Relaxed surfaces of GeO2 (P42/mnm)

Miller indices refer to the conventional cell with roughly a = 4.4 Å, c = 2.9 Å. A slab's termination, or an adsorbate's site, needn't be the most stable one. Unless it was free, the lattice is the bulk crystal's, which may come from another functional.

A (100) slab (8 Ge and 16 O atoms), relaxed in r2SCAN:
24
Lattice="2.87 0 0 0 4.4106 0 0 0 31.0485" pbc="T T F"
O 1.435 3.775 6.836
Ge 0 4.298 7.806
O 1.435 0.967 8.581
O 0 3.094 9.191
Ge 1.435 2.172 10.005
O 0 1.316 10.854
O 1.435 3.519 11.366
Ge 0 4.379 12.214
O 1.435 0.83 13.066
O 0 3.034 13.569
Ge 1.435 2.175 14.421
O 0 1.316 15.274
O 1.435 3.522 15.774
Ge 0 4.38 16.627
O 1.435 0.828 17.48
O 0 3.035 17.983
Ge 1.435 2.174 18.834
O 0 1.314 19.683
O 1.435 3.521 20.195
Ge 0 4.377 21.043
O 1.435 0.889 21.858
O 0 3.172 22.468
Ge 1.435 2.092 23.242
O 0 1.569 24.213

A (110) slab (10 Ge and 20 O atoms), relaxed in r2SCAN:
30
Lattice="2.87 0 0 0 6.2376 0 0 0 28.7953" pbc="T T F"
O 0 0 6.897
Ge 1.435 0 7.966
O 1.435 1.963 8.015
O 1.435 4.275 8.015
Ge 0 3.119 8.295
O 0 0 9.341
O 0 3.119 10.095
Ge 0 0 11.209
O 1.435 1.227 11.277
Ge 1.435 3.119 11.335
O 1.435 5.011 11.277
O 0 3.119 12.502
O 0 0 13.175
Ge 1.435 0 14.398
O 1.435 1.915 14.398
Ge 0 3.119 14.398
O 1.435 4.322 14.398
O 0 0 15.62
O 0 3.119 16.293
O 1.435 1.227 17.518
Ge 1.435 3.119 17.461
O 1.435 5.011 17.518
Ge 0 0 17.586
O 0 3.119 18.7
O 0 0 19.454
Ge 0 3.119 20.5
Ge 1.435 0 20.83
O 1.435 1.963 20.78
O 1.435 4.275 20.78
O 0 0 21.898

A (210) slab (12 Ge and 24 O atoms), relaxed in r2SCAN with the first 16 atoms held:
36
Lattice="2.87 0 0 0 9.8625 0 0 0 26.2793" pbc="T T F"
O 1.435 2.797 10.895
O 0 7.286 11.116
Ge 0 3.945 11.278
O 0 0.604 11.439
O 1.435 5.093 11.66
Ge 1.435 6.904 12.264
O 1.435 8.714 12.867
O 0 3.341 13.088
Ge 0 0 13.25
O 0 6.521 13.412
O 1.435 1.148 13.633
Ge 1.435 2.959 14.236
O 1.435 4.77 14.84
O 0 9.259 15.061
Ge 0 5.917 15.223
O 0 2.576 15.384
O 1.435 0.827 6.774
O 0 5.32 7.172
Ge 0 1.796 7.343
O 1.435 3.061 7.555
Ge 1.435 4.861 8.138
O 1.435 6.907 8.767
O 0 1.371 9.156
Ge 0 7.856 9.39
O 0 4.552 9.488
O 1.435 9.093 9.599
Ge 1.435 1.024 10.299
O 1.435 7.027 15.576
Ge 1.435 8.765 16.3
O 1.435 0.866 17.025
O 0 5.308 17.026
Ge 0 2.006 17.102
O 0 8.483 17.36
O 1.435 3.068 17.796
Ge 1.435 4.908 18.269
O 0 4.94 19.371

A (310) slab (16 Ge and 32 O atoms), relaxed in r2SCAN with the first 20 atoms held:
48
Lattice="2.87 0 0 0 13.9476 0 0 0 26.6816" pbc="T T F"
O 1.435 1.707 11.134
O 0 13.406 11.363
Ge 0 2.79 11.675
Ge 1.435 9.763 11.675
O 0 6.12 11.988
O 1.435 3.872 12.217
O 1.435 11.471 12.529
O 0 9.222 12.758
Ge 1.435 5.579 13.07
Ge 0 12.553 13.07
O 0 1.936 13.383
O 1.435 13.635 13.611
O 1.435 7.286 13.924
O 0 5.038 14.153
Ge 1.435 1.395 14.465
Ge 0 8.369 14.465
O 0 11.699 14.777
O 1.435 9.451 15.006
O 1.435 3.102 15.319
O 0 0.854 15.547
O 1.435 0.327 6.769
Ge 0 1.195 7.477
O 1.435 2.432 7.849
O 0 4.727 7.804
O 1.435 10.26 8.164
Ge 1.435 4.111 8.683
Ge 0 11.081 8.907
O 0 0.559 9.213
O 1.435 12.31 9.354
O 1.435 6.074 9.6
O 0 3.65 9.99
Ge 1.435 0.005 10.281
Ge 0 6.907 10.349
O 0 10.305 10.592
O 1.435 8.116 10.73
Ge 0 4.188 15.857
Ge 1.435 11.047 15.944
O 0 7.584 16.178
O 1.435 5.266 16.396
O 0 10.664 16.971
O 1.435 12.91 16.958
Ge 0 0.065 17.174
Ge 1.435 6.901 17.278
O 0 3.383 17.572
O 1.435 1.046 18.003
O 0 6.694 18.373
Ge 1.435 2.773 18.742
O 0 2.664 19.835
